Relaxed structures from a DFT study of C on O's site next to interstitial H in HfO2 (Pca21); at a 4-fold site of O

They can include metastable forms, forms that only their symmetry keeps from distorting, and reference structures, such as a clean host or a free molecule. Many lattices were held, and may come from another functional. Learned potentials proposed many of the starting structures, and made any amorphous part.

A supercell with the defect (1 C, 1 H, 32 Hf and 63 O atoms, charge -3), relaxed in r2SCAN:
97
Lattice="10.4922 0 0 0 5.0301 10.1176 5.2461 -10.0602 0" pbc="T T T"
Hf 7.985 -6.265 0.012
Hf 10.625 -3.785 0.033
Hf 8.217 -1.177 0.051
H 10.155 -1.511 0.533
O 3.996 -4.807 1.237
O 6.626 -5.222 1.257
O 11.864 -5.247 1.25
O 9.239 -4.813 1.267
O 1.43 -0.166 1.269
O 6.658 -0.208 1.258
O 4.029 0.2 1.262
O 9.232 0.347 1.406
O 5.979 -7.873 1.833
O 11.178 -7.906 1.83
O 8.571 -7.187 1.847
O 13.768 -7.137 1.844
O 3.308 -2.144 1.838
O 11.181 -2.956 1.934
O 5.905 -2.894 1.866
O 8.508 -2.148 1.976
Hf 5.069 -6.21 2.482
Hf 10.321 -6.194 2.518
Hf 7.682 -3.878 2.547
Hf 12.949 -3.864 2.51
Hf 5.084 -1.158 2.528
Hf 10.298 -1.17 2.476
Hf 2.442 1.168 2.545
Hf 7.684 1.173 2.546
O 3.876 -4.816 3.737
O 6.473 -5.244 3.779
O 11.718 -5.22 3.772
O 9.088 -4.853 3.795
O 1.22 -0.201 3.791
O 6.466 -0.201 3.811
O 3.855 0.196 3.803
O 9.073 0.19 3.857
O 12.394 -7.885 4.329
O 15.056 -7.207 4.272
O 9.814 -7.193 4.373
O 7.19 -2.878 4.375
O 12.463 -2.889 4.377
O 9.815 -2.166 4.376
O 4.568 -2.146 4.354
O 1.948 2.147 4.356
Hf 13.295 -6.182 4.977
Hf 5.431 -3.854 5.029
Hf 8.048 -6.218 5.065
Hf 10.685 -3.842 5.068
Hf 2.811 -1.18 5.08
Hf 8.062 -1.171 5.102
Hf 5.46 1.17 5.109
Hf 10.661 1.171 5.071
O 14.502 -4.83 6.206
O 11.903 -5.261 6.299
O 6.65 -5.198 6.284
O 9.278 -4.846 6.312
O 11.927 -0.215 6.334
O 4.049 0.195 6.335
O 6.71 -0.158 6.355
O 9.343 0.168 6.375
O 8.58 2.828 6.644
O 0.759 2.172 6.806
O 11.167 -2.882 6.866
O 5.95 -2.85 6.851
O 3.338 -2.159 6.901
O 8.575 -2.194 6.883
O 5.972 2.161 6.932
O 3.334 2.869 6.888
Hf 15.486 -6.146 7.548
Hf 10.348 -6.187 7.58
Hf 7.691 -3.887 7.57
Hf 13.002 -3.928 7.622
Hf 5.088 -1.171 7.616
Hf 10.324 -1.215 7.631
Hf 2.412 1.188 7.586
Hf 7.821 1.288 7.717
O 6.566 -5.321 8.815
O 11.659 -5.198 8.831
O 9.102 -4.817 8.845
O 3.809 0.213 8.844
C 14.4 -4.883 8.857
O 6.435 -0.164 8.87
O 11.653 -0.131 8.861
O 9.001 0.008 8.871
O 9.52 2.422 8.902
O 7.134 -2.891 9.351
O 12.372 -2.806 9.387
O 9.77 -2.214 9.447
O 4.514 2.872 9.406
O 4.57 -2.104 9.475
O 1.873 2.18 9.461
O 7.113 2.2 9.472
Hf 5.377 -3.951 10.069
Hf 10.688 -3.885 10.11
Hf 13.279 -1.164 10.107
Hf 5.403 1.185 10.11
Hf 2.803 3.891 10.103

A supercell with the defect (1 C, 1 H, 32 Hf and 63 O atoms, charge -3), relaxed in HSE06:
97
Lattice="10.4922 0 0 0 5.0301 10.1176 5.2461 -10.0602 0" pbc="T T T"
Hf 10.685 -8.909 0
Hf 7.982 -6.269 0.018
Hf 13.28 -6.201 0
Hf 5.402 -3.837 0.001
Hf 10.634 -3.786 0.041
Hf 8.223 -1.182 0.061
H 10.164 -1.485 0.526
O 4.01 -4.818 1.243
O 6.638 -5.213 1.262
O 11.878 -5.237 1.256
O 9.253 -4.827 1.267
O 1.438 -0.157 1.272
O 6.668 -0.199 1.258
O 4.038 0.189 1.264
O 9.237 0.344 1.418
O 5.987 -7.862 1.824
O 11.189 -7.895 1.82
O 8.58 -7.199 1.835
O 13.777 -7.146 1.835
O 3.318 -2.156 1.824
O 5.916 -2.883 1.854
O 11.196 -2.945 1.917
O 8.524 -2.167 1.96
Hf 5.069 -6.216 2.493
Hf 10.322 -6.198 2.526
Hf 12.952 -3.862 2.518
Hf 5.083 -1.161 2.534
Hf 10.298 -1.172 2.478
Hf 7.682 -3.878 2.555
Hf 2.439 1.172 2.552
Hf 7.686 1.175 2.551
O 3.861 -4.829 3.744
O 6.46 -5.232 3.783
O 11.708 -5.211 3.777
O 9.076 -4.867 3.796
O 1.207 -0.188 3.793
O 6.454 -0.19 3.811
O 3.84 0.182 3.804
O 9.06 0.18 3.862
O 12.389 -7.876 4.322
O 15.048 -7.217 4.267
O 4.561 -2.159 4.341
O 1.94 2.159 4.345
O 9.807 -7.204 4.362
O 7.181 -2.868 4.363
O 12.456 -2.878 4.364
O 9.807 -2.178 4.361
Hf 13.295 -6.186 4.991
Hf 5.431 -3.851 5.039
Hf 8.049 -6.222 5.072
Hf 10.687 -3.834 5.075
Hf 2.813 -1.185 5.088
Hf 8.063 -1.174 5.108
Hf 5.463 1.174 5.116
Hf 10.661 1.173 5.078
O 14.519 -4.846 6.212
O 6.665 -5.187 6.288
O 11.917 -5.248 6.304
O 9.292 -4.856 6.314
O 11.945 -0.201 6.335
O 4.067 0.181 6.337
O 6.727 -0.145 6.356
O 9.359 0.153 6.373
O 8.589 2.818 6.649
O 11.175 -2.864 6.848
O 5.957 -2.84 6.843
O 0.764 2.177 6.802
O 3.347 -2.172 6.888
O 8.582 -2.206 6.87
O 5.978 2.175 6.917
O 3.34 2.858 6.875
Hf 10.347 -6.189 7.586
Hf 15.484 -6.151 7.564
Hf 7.691 -3.884 7.578
Hf 13.002 -3.925 7.635
Hf 5.085 -1.178 7.625
Hf 10.321 -1.217 7.638
Hf 2.411 1.193 7.593
Hf 7.816 1.29 7.725
O 6.558 -5.311 8.821
O 11.637 -5.174 8.824
O 9.087 -4.828 8.849
O 3.792 0.2 8.848
C 14.392 -4.89 8.863
O 6.416 -0.152 8.875
O 11.637 -0.122 8.864
O 8.978 -0.006 8.863
O 9.519 2.413 8.917
O 7.121 -2.88 9.341
O 12.363 -2.794 9.376
O 9.759 -2.225 9.433
O 1.866 2.188 9.449
O 4.504 2.863 9.393
O 4.559 -2.115 9.464
O 7.102 2.215 9.457
Hf 5.37 -3.955 10.073
Hf 2.799 3.888 10.108

A supercell with the defect (1 C, 1 H, 32 Hf and 63 O atoms, charge -3), relaxed in PBEsol:
97
Lattice="10.4922 0 0 0 5.0301 10.1176 5.2461 -10.0602 0" pbc="T T T"
Hf 7.987 -6.264 0.009
Hf 10.623 -3.782 0.031
Hf 8.22 -1.176 0.048
H 10.17 -1.501 0.514
O 3.995 -4.808 1.241
O 6.624 -5.224 1.261
O 11.862 -5.248 1.255
O 9.238 -4.815 1.273
O 1.43 -0.17 1.277
O 6.656 -0.211 1.263
O 4.027 0.202 1.268
O 9.231 0.346 1.406
O 5.978 -7.878 1.834
O 11.178 -7.907 1.827
O 8.57 -7.186 1.845
O 13.768 -7.137 1.843
O 3.31 -2.144 1.836
O 11.179 -2.955 1.928
O 5.906 -2.897 1.864
O 8.514 -2.151 1.965
Hf 5.067 -6.21 2.479
Hf 10.319 -6.193 2.516
Hf 7.681 -3.88 2.543
Hf 12.946 -3.866 2.507
Hf 5.083 -1.158 2.527
Hf 10.297 -1.166 2.476
Hf 2.442 1.168 2.546
Hf 7.679 1.172 2.544
O 3.878 -4.813 3.739
O 6.475 -5.247 3.782
O 11.718 -5.22 3.776
O 9.09 -4.85 3.8
O 1.222 -0.203 3.799
O 6.468 -0.203 3.816
O 3.858 0.197 3.809
O 9.075 0.192 3.859
O 12.393 -7.887 4.329
O 15.055 -7.204 4.272
O 9.813 -7.192 4.37
O 7.19 -2.878 4.37
O 12.461 -2.89 4.373
O 9.813 -2.165 4.372
O 4.567 -2.144 4.352
O 1.947 2.145 4.358
Hf 13.297 -6.18 4.972
Hf 5.433 -3.855 5.025
Hf 8.05 -6.217 5.064
Hf 10.685 -3.842 5.065
Hf 2.811 -1.18 5.079
Hf 8.062 -1.169 5.102
Hf 5.46 1.168 5.108
Hf 10.661 1.171 5.072
O 14.498 -4.825 6.208
O 11.901 -5.263 6.302
O 6.646 -5.201 6.288
O 9.276 -4.844 6.316
O 11.923 -0.217 6.34
O 4.045 0.195 6.341
O 6.708 -0.158 6.362
O 9.339 0.169 6.379
O 8.58 2.833 6.643
O 5.952 -2.851 6.846
O 0.755 2.169 6.812
O 11.167 -2.884 6.864
O 3.337 -2.159 6.9
O 8.575 -2.191 6.883
O 5.972 2.159 6.93
O 3.334 2.871 6.886
Hf 15.482 -6.139 7.546
Hf 10.348 -6.186 7.578
Hf 7.689 -3.888 7.568
Hf 12.999 -3.929 7.617
Hf 5.087 -1.173 7.615
Hf 10.326 -1.212 7.63
Hf 2.411 1.188 7.586
Hf 7.82 1.291 7.717
O 6.567 -5.323 8.819
O 11.665 -5.204 8.837
O 9.104 -4.815 8.849
O 3.814 0.214 8.849
C 14.401 -4.876 8.857
O 6.441 -0.169 8.875
O 11.657 -0.133 8.868
O 9.011 0.018 8.879
O 9.51 2.431 8.902
O 7.133 -2.893 9.349
O 12.371 -2.809 9.384
O 9.768 -2.212 9.444
O 4.513 2.873 9.403
O 4.57 -2.107 9.473
O 1.873 2.178 9.458
O 7.11 2.2 9.471
Hf 5.382 -3.958 10.07
Hf 10.689 -3.886 10.107
Hf 13.281 -1.165 10.105
Hf 5.404 1.182 10.108
Hf 2.806 3.89 10.102

A supercell with the defect (1 C, 1 H, 32 Hf and 63 O atoms, charge -3), relaxed in RPBE:
97
Lattice="10.4922 0 0 0 5.0301 10.1176 5.2461 -10.0602 0" pbc="T T T"
Hf 7.99 -6.263 0.001
Hf 10.615 -3.77 0.029
Hf 8.217 -1.169 0.032
H 10.167 -1.538 0.521
O 11.845 -5.258 1.241
O 6.611 -5.236 1.249
O 3.977 -4.794 1.228
O 9.22 -4.797 1.263
O 1.418 -0.18 1.265
O 6.643 -0.225 1.255
O 4.014 0.217 1.258
O 9.222 0.352 1.383
O 11.159 -7.924 1.846
O 5.963 -7.896 1.854
O 8.552 -7.166 1.866
O 13.75 -7.121 1.861
O 5.885 -2.915 1.888
O 3.29 -2.123 1.862
O 11.156 -2.974 1.962
O 8.49 -2.123 1.989
Hf 5.067 -6.209 2.469
Hf 10.319 -6.189 2.507
Hf 7.681 -3.877 2.533
Hf 12.946 -3.865 2.5
Hf 5.085 -1.155 2.519
Hf 10.298 -1.165 2.47
Hf 2.444 1.165 2.536
Hf 7.677 1.172 2.537
O 3.895 -4.797 3.726
O 6.491 -5.263 3.77
O 11.731 -5.232 3.764
O 9.105 -4.833 3.791
O 1.24 -0.22 3.788
O 6.484 -0.217 3.807
O 3.876 0.215 3.799
O 9.091 0.207 3.844
O 15.071 -7.188 4.285
O 7.159 2.158 4.342
O 9.829 -7.174 4.39
O 7.208 -2.895 4.393
O 12.479 -2.908 4.397
O 4.584 -2.123 4.377
O 9.831 -2.143 4.399
O 1.965 2.126 4.376
Hf 13.297 -6.178 4.959
Hf 5.435 -3.855 5.014
Hf 8.05 -6.215 5.055
Hf 10.685 -3.845 5.06
Hf 2.809 -1.176 5.07
Hf 8.063 -1.165 5.093
Hf 5.457 1.165 5.099
Hf 10.662 1.17 5.063
O 14.482 -4.805 6.196
O 11.887 -5.279 6.291
O 6.633 -5.213 6.275
O 9.262 -4.832 6.306
O 11.902 -0.234 6.33
O 4.024 0.214 6.33
O 6.687 -0.177 6.351
O 9.32 0.187 6.373
O 8.564 2.846 6.644
O 0.747 2.162 6.818
O 5.936 -2.868 6.866
O 11.153 -2.909 6.894
O 8.56 -2.174 6.902
O 3.319 -2.138 6.923
O 3.322 2.887 6.908
O 5.96 2.139 6.955
Hf 15.483 -6.134 7.531
Hf 10.35 -6.186 7.571
Hf 7.689 -3.89 7.559
Hf 13.006 -3.932 7.611
Hf 5.088 -1.168 7.602
Hf 10.327 -1.211 7.622
Hf 2.41 1.185 7.576
Hf 7.824 1.289 7.711
O 6.575 -5.34 8.804
O 11.692 -5.235 8.838
C 14.413 -4.87 8.845
O 9.122 -4.803 8.837
O 3.83 0.229 8.837
O 6.46 -0.184 8.861
O 11.672 -0.143 8.859
O 9.03 0.027 8.877
O 9.511 2.438 8.888
O 7.153 -2.912 9.368
O 12.39 -2.829 9.407
O 4.53 2.888 9.428
O 9.788 -2.197 9.467
O 4.586 -2.089 9.493
O 1.885 2.164 9.482
O 7.126 2.178 9.499
Hf 5.38 -3.951 10.058
Hf 10.694 -3.892 10.098
Hf 13.276 -1.158 10.094
Hf 5.404 1.176 10.098
Hf 2.806 3.893 10.096
